Relaxed structures: P63/mmc AlTi4N3(0001) on P63/mmc Mg(0001)

13 cells of AlTi4N3(0001) on 12 of Mg(0001), with [7-5-20] along [1-100]; the film is strained by +1.3% and +1.3% in the plane and −0.8% along its normal. The learned potential PET-MAD placed the film on the substrate, for up to three pairs of terminations. DFT then relaxed up to 6 Å on each side of the interface, with the rest of the substrate held and the rest of the film rigid, and the same atoms of each slab alone.

The interface (13 Al, 60 Mg, 39 N and 52 Ti atoms), relaxed in r2SCAN+rVV10:
164
Lattice="0 10.8834 0 -9.4253 -5.4417 0 0 0 35.84" pbc="T T F"
Mg -7.854 -4.534 6.814
Mg -6.283 -1.814 6.814
Mg -3.142 -1.814 6.814
Mg -7.854 0.907 6.814
Mg -4.713 0.907 6.814
Mg -1.571 0.907 6.814
Mg -6.283 3.628 6.814
Mg -3.142 3.628 6.814
Mg 0 3.628 6.814
Mg -4.713 6.349 6.814
Mg -1.571 6.349 6.814
Mg 0 9.07 6.814
Mg -9.424 -3.629 9.43
Mg -7.853 -0.908 9.43
Mg -4.711 -0.908 9.43
Mg -9.424 1.813 9.43
Mg -6.282 1.813 9.43
Mg -3.14 1.813 9.43
Mg -7.853 4.534 9.43
Mg -4.711 4.534 9.43
Mg -1.57 4.534 9.43
Mg -6.282 7.255 9.43
Mg -3.14 7.255 9.43
Mg -1.57 9.975 9.43
Mg -7.854 -4.535 12.027
Mg -6.284 -1.814 12.027
Mg -3.142 -1.814 12.027
Mg -7.854 0.907 12.027
Mg -4.713 0.907 12.027
Mg -1.571 0.907 12.027
Mg -6.284 3.628 12.027
Mg -3.142 3.628 12.027
Mg 0 3.628 12.027
Mg -4.713 6.349 12.027
Mg -1.571 6.349 12.027
Mg 0 9.069 12.027
Mg -6.325 -3.628 14.593
Mg -7.866 -0.938 14.594
Mg -4.728 -0.906 14.621
Mg -0.043 1.749 14.558
Mg -9.368 1.815 14.557
Mg -6.285 1.842 14.595
Mg -3.187 1.846 14.597
Mg -7.865 4.537 14.564
Mg -1.575 4.535 14.572
Mg -4.757 4.606 14.562
Mg -3.125 7.268 14.596
Mg -1.577 9.945 14.59
Mg -0.107 3.339 17.108
Mg -3.288 3.899 17.111
Mg -1.27 6.368 17.123
Mg -6.285 -1.933 17.203
Mg -3.084 -1.77 17.206
Mg -7.731 0.736 17.178
Mg -1.794 0.875 17.173
Mg -4.817 0.955 17.206
Mg -9.316 3.581 17.184
Mg -6.304 3.754 17.184
Mg -7.946 6.245 17.182
Mg -4.646 6.529 17.176
Ti -7.154 -3.417 19.713
Ti -6.447 -0.481 19.714
Ti -3.525 0.295 19.718
Ti -0.594 1.194 19.724
Ti -8.686 1.613 19.721
Ti -5.738 2.379 19.715
Ti -7.903 4.508 19.715
Ti -5.014 5.282 19.716
Ti -2.185 6.171 19.747
Ti -4.312 8.263 19.714
Ti -1.404 9.125 19.715
Ti -9.332 -1.281 19.752
Ti -2.797 3.188 19.754
N -8.364 -4.702 20.826
N -7.657 -1.757 20.816
N -4.764 -0.94 20.812
N -1.838 -0.096 20.816
N -6.96 1.167 20.82
N -4.037 1.971 20.817
N -1.104 2.842 20.823
N -9.13 3.264 20.829
N -6.224 4.061 20.828
N -3.326 4.88 20.824
N -0.447 5.787 20.826
N -5.496 6.99 20.814
N -2.606 7.851 20.815
Ti -8.867 -3.033 22.031
Ti -5.976 -2.195 22.027
Ti -3.079 -1.369 22.028
Ti -8.15 -0.096 22.032
Ti -5.245 0.727 22.028
Ti -2.34 1.558 22.032
Ti -7.431 2.822 22.026
Ti -4.53 3.649 22.03
Ti -1.628 4.494 22.037
Ti -6.699 5.751 22.024
Ti -3.815 6.583 22.031
Ti -0.911 7.43 22.031
Ti -0.174 10.359 22.025
N -7.179 -3.457 23.279
N -9.357 -1.359 23.28
N -6.459 -0.526 23.277
N -3.558 0.309 23.276
N -0.651 1.151 23.28
N -8.64 1.571 23.281
N -5.739 2.4 23.279
N -2.833 3.236 23.28
N -7.909 4.498 23.279
N -5.011 5.327 23.279
N -2.115 6.171 23.28
N -4.286 8.263 23.276
N -1.385 9.106 23.279
Ti -8.393 -4.715 24.51
Ti -7.668 -1.785 24.51
Ti -4.767 -0.948 24.51
Ti -1.867 -0.111 24.51
Ti -6.942 1.145 24.51
Ti -4.042 1.982 24.51
Ti -1.142 2.82 24.51
Ti -9.117 3.238 24.51
Ti -6.218 4.075 24.51
Ti -3.317 4.913 24.51
Ti -0.417 5.75 24.51
Ti -5.492 7.006 24.51
Ti -2.592 7.843 24.51
N -8.877 -3.042 25.696
N -5.977 -2.205 25.696
N -3.077 -1.368 25.696
N -8.152 -0.112 25.696
N -5.252 0.725 25.696
N -2.352 1.562 25.696
N -7.427 2.818 25.696
N -4.527 3.655 25.696
N -1.626 4.492 25.696
N -6.702 5.748 25.696
N -3.802 6.585 25.696
N -0.901 7.423 25.696
N -0.176 10.353 25.696
Ti -7.185 -3.46 26.833
Ti -9.36 -1.367 26.833
Ti -6.46 -0.53 26.833
Ti -3.56 0.307 26.833
Ti -0.66 1.144 26.833
Ti -8.635 1.563 26.833
Ti -5.735 2.4 26.833
Ti -2.835 3.237 26.833
Ti -7.91 4.493 26.833
Ti -5.01 5.33 26.833
Ti -2.11 6.168 26.833
Ti -4.285 8.261 26.833
Ti -1.385 9.098 26.833
Al -8.394 -4.718 29.044
Al -7.669 -1.788 29.044
Al -4.769 -0.951 29.044
Al -1.869 -0.113 29.044
Al -6.944 1.142 29.044
Al -4.043 1.98 29.044
Al -1.143 2.817 29.044
Al -9.119 3.235 29.044
Al -6.219 4.073 29.044
Al -3.318 4.91 29.044
Al -0.418 5.747 29.044
Al -5.494 7.003 29.044
Al -2.594 7.84 29.044

The strained slab of P63/mmc AlTi4N3(0001) alone (13 Al, 39 N and 52 Ti atoms), relaxed in r2SCAN+rVV10:
104
Lattice="0 10.8834 0 -9.4253 -5.4417 0 0 0 22.4" pbc="T T F"
Ti -7.185 -3.446 6.543
Ti -9.36 -1.353 6.543
Ti -6.46 -0.516 6.543
Ti -3.56 0.321 6.543
Ti -0.66 1.159 6.543
Ti -8.635 1.577 6.543
Ti -5.735 2.414 6.543
Ti -2.835 3.252 6.543
Ti -7.91 4.507 6.543
Ti -5.01 5.345 6.543
Ti -2.11 6.182 6.543
Ti -4.285 8.275 6.543
Ti -1.385 9.112 6.543
N -8.395 -4.704 7.638
N -7.67 -1.774 7.638
N -4.77 -0.937 7.638
N -1.87 -0.099 7.638
N -6.945 1.156 7.638
N -4.045 1.994 7.638
N -1.145 2.831 7.638
N -9.12 3.249 7.638
N -6.22 4.086 7.638
N -3.32 4.924 7.638
N -0.42 5.761 7.638
N -5.495 7.017 7.638
N -2.595 7.854 7.638
Ti -8.878 -3.03 8.847
Ti -5.978 -2.193 8.847
Ti -3.078 -1.355 8.847
Ti -8.153 -0.1 8.847
Ti -5.253 0.738 8.847
Ti -2.353 1.575 8.847
Ti -7.428 2.83 8.847
Ti -4.528 3.668 8.847
Ti -1.628 4.505 8.847
Ti -6.703 5.761 8.847
Ti -3.803 6.598 8.847
Ti -0.903 7.435 8.847
Ti -0.178 10.365 8.847
N -7.186 -3.45 10.1
N -9.361 -1.357 10.1
N -6.461 -0.52 10.1
N -3.561 0.317 10.1
N -0.66 1.155 10.1
N -8.636 1.573 10.1
N -5.736 2.411 10.1
N -2.836 3.248 10.1
N -7.911 4.503 10.1
N -5.011 5.341 10.1
N -2.111 6.178 10.1
N -4.286 8.271 10.1
N -1.385 9.108 10.1
Ti -8.394 -4.708 11.325
Ti -7.669 -1.778 11.325
Ti -4.769 -0.94 11.325
Ti -1.869 -0.103 11.325
Ti -6.944 1.153 11.325
Ti -4.044 1.99 11.325
Ti -1.144 2.827 11.325
Ti -9.119 3.246 11.325
Ti -6.219 4.083 11.325
Ti -3.319 4.92 11.325
Ti -0.419 5.757 11.325
Ti -5.494 7.013 11.325
Ti -2.594 7.85 11.325
N -8.878 -3.035 12.511
N -5.978 -2.198 12.511
N -3.078 -1.361 12.511
N -8.153 -0.105 12.511
N -5.253 0.733 12.511
N -2.353 1.57 12.511
N -7.428 2.825 12.511
N -4.528 3.663 12.511
N -1.628 4.5 12.511
N -6.703 5.756 12.511
N -3.803 6.593 12.511
N -0.903 7.43 12.511
N -0.178 10.36 12.511
Ti -7.187 -3.453 13.649
Ti -9.362 -1.36 13.649
Ti -6.462 -0.523 13.649
Ti -3.562 0.315 13.649
Ti -0.662 1.152 13.649
Ti -8.637 1.57 13.649
Ti -5.737 2.408 13.649
Ti -2.837 3.245 13.649
Ti -7.912 4.5 13.649
Ti -5.012 5.338 13.649
Ti -2.112 6.175 13.649
Ti -4.287 8.268 13.649
Ti -1.387 9.105 13.649
Al -8.395 -4.711 15.86
Al -7.67 -1.78 15.86
Al -4.77 -0.943 15.86
Al -1.87 -0.106 15.86
Al -6.945 1.15 15.86
Al -4.045 1.987 15.86
Al -1.145 2.824 15.86
Al -9.12 3.243 15.86
Al -6.22 4.08 15.86
Al -3.32 4.917 15.86
Al -0.42 5.754 15.86
Al -5.495 7.01 15.86
Al -2.595 7.847 15.86

The interface (13 Al, 60 Mg, 39 N and 52 Ti atoms), relaxed in r2SCAN+rVV10:
164
Lattice="0 10.8834 0 -9.4253 -5.4417 0 0 0 35.84" pbc="T T F"
Mg -7.854 -4.534 6.877
Mg -6.283 -1.814 6.877
Mg -3.142 -1.814 6.877
Mg -7.854 0.907 6.877
Mg -4.713 0.907 6.877
Mg -1.571 0.907 6.877
Mg -6.283 3.628 6.877
Mg -3.142 3.628 6.877
Mg 0 3.628 6.877
Mg -4.713 6.349 6.877
Mg -1.571 6.349 6.877
Mg 0 9.07 6.877
Mg -9.424 -3.629 9.493
Mg -7.853 -0.908 9.493
Mg -4.711 -0.908 9.493
Mg -9.424 1.813 9.493
Mg -6.282 1.813 9.493
Mg -3.14 1.813 9.493
Mg -7.853 4.534 9.493
Mg -4.711 4.534 9.493
Mg -1.57 4.534 9.493
Mg -6.282 7.255 9.493
Mg -3.14 7.255 9.493
Mg -1.57 9.975 9.493
Mg -7.854 -4.535 12.09
Mg -6.284 -1.814 12.09
Mg -3.142 -1.814 12.09
Mg -7.854 0.907 12.09
Mg -4.713 0.907 12.09
Mg -1.571 0.907 12.09
Mg -6.284 3.628 12.09
Mg -3.142 3.628 12.09
Mg 0 3.628 12.09
Mg -4.713 6.349 12.09
Mg -1.571 6.349 12.09
Mg 0 9.069 12.09
Mg -9.394 -3.633 14.642
Mg -7.864 -0.879 14.642
Mg -4.711 -0.851 14.616
Mg -3.085 1.814 14.641
Mg -1.572 4.512 14.639
Mg -3.187 7.24 14.616
Mg -1.561 9.941 14.617
Mg -6.3 -3.582 14.662
Mg -6.266 1.835 14.675
Mg -7.868 4.513 14.681
Mg -4.722 4.548 14.679
Mg -0.042 7.224 14.652
Mg -3.207 -1.823 17.041
Mg -9.393 -1.825 17.229
Mg -6.281 -1.607 17.211
Mg -1.398 0.742 17.185
Mg -7.794 0.926 17.247
Mg -4.472 1.039 17.232
Mg -1.743 6.293 17.206
Mg -0.027 8.838 17.248
Mg -6.23 3.634 17.297
Mg -3.093 3.676 17.265
Mg -7.888 6.264 17.278
Mg -4.905 6.457 17.271
Al -8.864 -3.403 19.674
Al -5.806 -2.722 19.703
Al -8.075 -0.608 19.664
Al -5.28 0.14 19.701
Al -2.411 1.181 19.703
Al -7.394 2.438 19.683
Al -4.513 3.182 19.683
Al -1.526 4.119 19.669
Al -6.575 5.349 19.681
Al -3.566 6.156 19.691
Al -0.752 7.088 19.694
Al -2.947 9.122 19.749
Al -0.16 10.135 19.693
Ti -7.586 -2.201 21.882
Ti -4.691 -1.372 21.908
Ti -1.797 -0.513 21.907
Ti -6.885 0.733 21.876
Ti -3.991 1.556 21.889
Ti -1.076 2.406 21.884
Ti -9.049 2.848 21.881
Ti -6.152 3.662 21.874
Ti -3.244 4.483 21.878
Ti -0.344 5.34 21.879
Ti -8.309 5.77 21.877
Ti -5.401 6.58 21.887
Ti -2.51 7.429 21.901
N -7.104 -3.871 23.021
N -9.288 -1.778 23.016
N -6.393 -0.94 23.023
N -3.494 -0.105 23.033
N -0.584 0.741 23.025
N -8.57 1.161 23.017
N -5.676 1.988 23.021
N -2.772 2.817 23.02
N -7.838 4.091 23.021
N -4.936 4.91 23.021
N -2.038 5.749 23.021
N -4.208 7.842 23.032
N -1.313 8.693 23.03
Ti -8.807 -3.451 24.221
Ti -5.908 -2.616 24.224
Ti -8.084 -0.522 24.22
Ti -5.187 0.314 24.224
Ti -2.285 1.154 24.225
Ti -7.36 2.409 24.217
Ti -4.459 3.245 24.219
Ti -1.558 4.082 24.22
Ti -6.632 5.339 24.218
Ti -3.73 6.173 24.223
Ti -0.831 7.013 24.222
Ti -3.007 9.105 24.229
Ti -0.106 9.946 24.223
N -7.598 -2.196 25.459
N -4.698 -1.358 25.459
N -1.798 -0.521 25.459
N -6.873 0.735 25.459
N -3.973 1.572 25.459
N -1.073 2.409 25.459
N -9.048 2.828 25.459
N -6.148 3.665 25.459
N -3.248 4.502 25.459
N -0.348 5.339 25.459
N -8.323 5.758 25.459
N -5.423 6.595 25.459
N -2.523 7.432 25.459
Ti -7.114 -3.866 26.686
Ti -9.289 -1.773 26.686
Ti -6.389 -0.936 26.686
Ti -3.489 -0.099 26.686
Ti -0.588 0.739 26.686
Ti -8.564 1.157 26.686
Ti -5.664 1.994 26.686
Ti -2.764 2.832 26.686
Ti -7.839 4.087 26.686
Ti -4.939 4.925 26.686
Ti -2.038 5.762 26.686
Ti -4.214 7.855 26.686
Ti -1.313 8.692 26.686
N -8.805 -3.448 27.904
N -5.905 -2.611 27.904
N -8.08 -0.518 27.904
N -5.18 0.319 27.904
N -2.28 1.156 27.904
N -7.355 2.412 27.904
N -4.455 3.249 27.904
N -1.555 4.086 27.904
N -6.63 5.342 27.904
N -3.73 6.179 27.904
N -0.83 7.016 27.904
N -3.005 9.109 27.904
N -0.105 9.947 27.904
Ti -7.592 -2.195 29.009
Ti -4.692 -1.358 29.009
Ti -1.792 -0.521 29.009
Ti -6.867 0.735 29.009
Ti -3.967 1.572 29.009
Ti -1.067 2.409 29.009
Ti -9.042 2.828 29.009
Ti -6.142 3.665 29.009
Ti -3.242 4.502 29.009
Ti -0.342 5.339 29.009
Ti -8.317 5.758 29.009
Ti -5.417 6.595 29.009
Ti -2.517 7.432 29.009

The strained slab of P63/mmc AlTi4N3(0001) alone (13 Al, 39 N and 52 Ti atoms), relaxed in r2SCAN+rVV10:
104
Lattice="0 10.8834 0 -9.4253 -5.4417 0 0 0 22.4" pbc="T T F"
Al -8.797 -3.453 6.532
Al -5.897 -2.615 6.532
Al -8.073 -0.522 6.533
Al -5.172 0.315 6.533
Al -2.272 1.152 6.532
Al -7.347 2.408 6.532
Al -4.447 3.245 6.532
Al -1.547 4.082 6.533
Al -6.623 5.338 6.532
Al -3.722 6.175 6.533
Al -0.822 7.012 6.532
Al -2.997 9.105 6.533
Al -0.098 9.943 6.532
Ti -7.589 -2.2 8.732
Ti -4.689 -1.363 8.732
Ti -1.789 -0.526 8.732
Ti -6.864 0.73 8.732
Ti -3.963 1.567 8.732
Ti -1.064 2.405 8.732
Ti -9.039 2.823 8.732
Ti -6.139 3.66 8.732
Ti -3.239 4.498 8.732
Ti -0.339 5.335 8.732
Ti -8.314 5.753 8.732
Ti -5.414 6.59 8.732
Ti -2.514 7.428 8.732
N -7.108 -3.873 9.88
N -9.283 -1.78 9.88
N -6.383 -0.943 9.88
N -3.483 -0.106 9.88
N -0.583 0.731 9.88
N -8.558 1.15 9.88
N -5.658 1.987 9.88
N -2.758 2.824 9.88
N -7.833 4.08 9.88
N -4.933 4.917 9.88
N -2.033 5.754 9.88
N -4.208 7.847 9.88
N -1.307 8.684 9.88
Ti -8.8 -3.456 11.081
Ti -5.901 -2.619 11.081
Ti -8.075 -0.526 11.081
Ti -5.175 0.312 11.081
Ti -2.275 1.149 11.082
Ti -7.35 2.404 11.081
Ti -4.451 3.241 11.081
Ti -1.55 4.079 11.081
Ti -6.625 5.334 11.081
Ti -3.725 6.172 11.081
Ti -0.825 7.009 11.081
Ti -3 9.102 11.081
Ti -0.1 9.939 11.081
N -7.591 -2.198 12.309
N -4.691 -1.361 12.309
N -1.791 -0.523 12.309
N -6.866 0.733 12.309
N -3.966 1.57 12.309
N -1.066 2.407 12.309
N -9.041 2.825 12.309
N -6.141 3.663 12.309
N -3.241 4.5 12.309
N -0.341 5.337 12.309
N -8.316 5.756 12.309
N -5.416 6.593 12.309
N -2.516 7.43 12.309
Ti -7.107 -3.868 13.537
Ti -9.282 -1.775 13.537
Ti -6.382 -0.938 13.537
Ti -3.482 -0.101 13.537
Ti -0.582 0.737 13.537
Ti -8.557 1.155 13.537
Ti -5.657 1.992 13.537
Ti -2.757 2.829 13.537
Ti -7.832 4.085 13.537
Ti -4.932 4.922 13.537
Ti -2.032 5.76 13.537
Ti -4.207 7.853 13.537
Ti -1.307 8.69 13.537
N -8.799 -3.45 14.755
N -5.899 -2.613 14.755
N -8.073 -0.52 14.755
N -5.173 0.317 14.755
N -2.273 1.154 14.755
N -7.348 2.41 14.755
N -4.448 3.247 14.755
N -1.548 4.084 14.755
N -6.623 5.34 14.755
N -3.723 6.177 14.755
N -0.823 7.014 14.755
N -2.998 9.107 14.755
N -0.098 9.944 14.755
Ti -7.586 -2.197 15.859
Ti -4.686 -1.36 15.859
Ti -1.785 -0.523 15.859
Ti -6.861 0.733 15.859
Ti -3.961 1.57 15.859
Ti -1.06 2.407 15.859
Ti -9.036 2.826 15.859
Ti -6.136 3.663 15.859
Ti -3.236 4.5 15.859
Ti -0.335 5.337 15.859
Ti -8.311 5.756 15.859
Ti -5.41 6.593 15.859
Ti -2.51 7.43 15.859
